Relaxed structures from a DFT study of these cases:
- an inhibitor layer of imidazole (bound by imidazole → C3H3N2* + ½ H2) on bare W(110)
- a full inhibitor layer of imidazole (bound by imidazole → C3H3N2* + ½ H2) on bare W(110)

They can include metastable forms and reference structures, such as a clean host or a free molecule. Learned potentials proposed many of the starting structures, and made any amorphous part.

A slab (C24H24N16W84), relaxed in r2SCAN+rVV10 with the first 42 atoms held:
148
Lattice="12.9382 0 0 -5.9863 11.47 0 0 0 25" pbc="T T F"
W 3.862 0.273 6
W 11.586 0.819 6
W 6.373 1.365 6
W 1.159 1.912 6
W 8.883 2.458 6
W 3.669 3.004 6
W -1.545 3.55 6
W 6.179 4.096 6
W 0.965 4.643 6
W 8.69 5.189 6
W 3.476 5.735 6
W -1.738 6.281 6
W 5.986 6.827 6
W 0.772 7.374 6
W 8.497 7.92 6
W 3.283 8.466 6
W -1.931 9.012 6
W 5.793 9.558 6
W 0.579 10.104 6
W -4.635 10.651 6
W 3.09 11.197 6
W 0 0 8.235
W 7.724 0.546 8.235
W 2.51 1.092 8.235
W 10.235 1.639 8.235
W 5.021 2.185 8.235
W -0.193 2.731 8.235
W 7.531 3.277 8.235
W 2.317 3.823 8.235
W 10.042 4.37 8.235
W 4.828 4.916 8.235
W -0.386 5.462 8.235
W 7.338 6.008 8.235
W 2.124 6.554 8.235
W -3.09 7.101 8.235
W 4.635 7.647 8.235
W -0.579 8.193 8.235
W 7.145 8.739 8.235
W 1.931 9.285 8.235
W -3.283 9.832 8.235
W 4.441 10.378 8.235
W -0.772 10.924 8.235
W 0.797 7.36 10.449
W 3.313 8.468 10.437
W -1.923 8.989 10.436
W 3.851 0.268 10.473
W 11.569 0.823 10.472
W 6.389 1.371 10.474
W 1.158 1.892 10.477
W 8.876 2.473 10.47
W 3.654 2.991 10.486
W -1.539 3.547 10.463
W 6.171 4.108 10.464
W 0.945 4.635 10.457
W 8.694 5.185 10.467
W 3.474 5.724 10.454
W -1.741 6.286 10.484
W 5.992 6.838 10.466
W 8.495 7.913 10.478
W 5.799 9.574 10.462
W 0.58 10.095 10.47
W -4.641 10.643 10.493
W 3.087 11.198 10.496
W 5.037 2.222 12.61
W 2.286 3.846 12.624
W 4.789 4.942 12.643
W 2.12 6.579 12.591
W 4.591 7.653 12.579
W -3.272 9.853 12.626
W -0.766 10.901 12.61
W 0.027 0.001 12.67
W 7.702 0.579 12.656
W 10.238 1.658 12.715
W -0.217 2.714 12.675
W 7.483 3.255 12.739
W 10.037 4.392 12.665
W -0.373 5.503 12.689
W 7.289 6.004 12.68
W -3.117 7.08 12.729
W -0.564 8.199 12.691
W 7.142 8.752 12.721
W 1.924 9.273 12.685
W 4.455 10.324 12.705
W 2.551 1.121 12.767
C 3.404 2.415 14.317
N 3.929 3.759 14.261
N 0.398 11.229 14.408
C 1.349 10.217 14.487
C -3.767 10.757 14.504
C 0.025 3.598 14.643
N -4.975 11.429 14.611
C 10.234 0.801 14.718
C 9.349 4.049 14.686
C 7.187 6.817 14.673
C -1.315 8.035 14.691
N 8.103 3.517 14.821
N -0.297 4.913 14.772
N -2.534 7.46 14.832
N 7.168 8.168 14.823
N 4.501 10.937 14.773
C 4.099 4.22 15.572
C 6.225 0.338 15.665
N 3.347 2.159 15.683
H 5.546 1.16 15.816
H 4.451 5.222 15.752
N 1.669 10.136 15.828
N -3.296 10.649 15.8
C 0.743 0.188 15.944
N 0.463 3.207 15.876
N 6.908 6.296 15.898
N -0.918 8.422 15.939
N 10.152 1.211 16.015
N 9.794 4.295 15.954
C -0.031 5.329 16.05
H -2.481 10.105 16.043
H 3.024 1.283 16.058
H 0.829 2.288 16.068
H 6.918 5.306 16.095
C 6.898 8.467 16.13
H -0.02 8.851 16.123
H 2.514 9.681 16.136
C 4.559 10.53 16.076
C 7.794 3.411 16.151
H -2.252 4.729 16.156
C -2.878 7.458 16.157
H -0.197 0.602 16.271
H 9.945 2.155 16.3
H 4.735 9.501 16.342
C 3.748 3.237 16.428
H -0.163 6.345 16.366
H 6.863 2.989 16.494
H 9.132 7.05 16.515
H 6.864 9.475 16.492
C 1.03 11.147 16.539
C -4.217 11.145 16.689
C 0.436 4.259 16.761
C 6.73 7.303 16.824
C 10.337 0.149 16.877
C 8.841 3.912 16.884
C -1.875 8.051 16.875
H 3.729 3.223 17.506
H 1.196 11.295 17.594
H 0.745 4.165 17.788
H -4.096 11.059 17.758
H 10.296 0.257 17.948
H 8.984 4.027 17.945
H 6.555 7.111 17.869
H -1.749 8.213 17.933
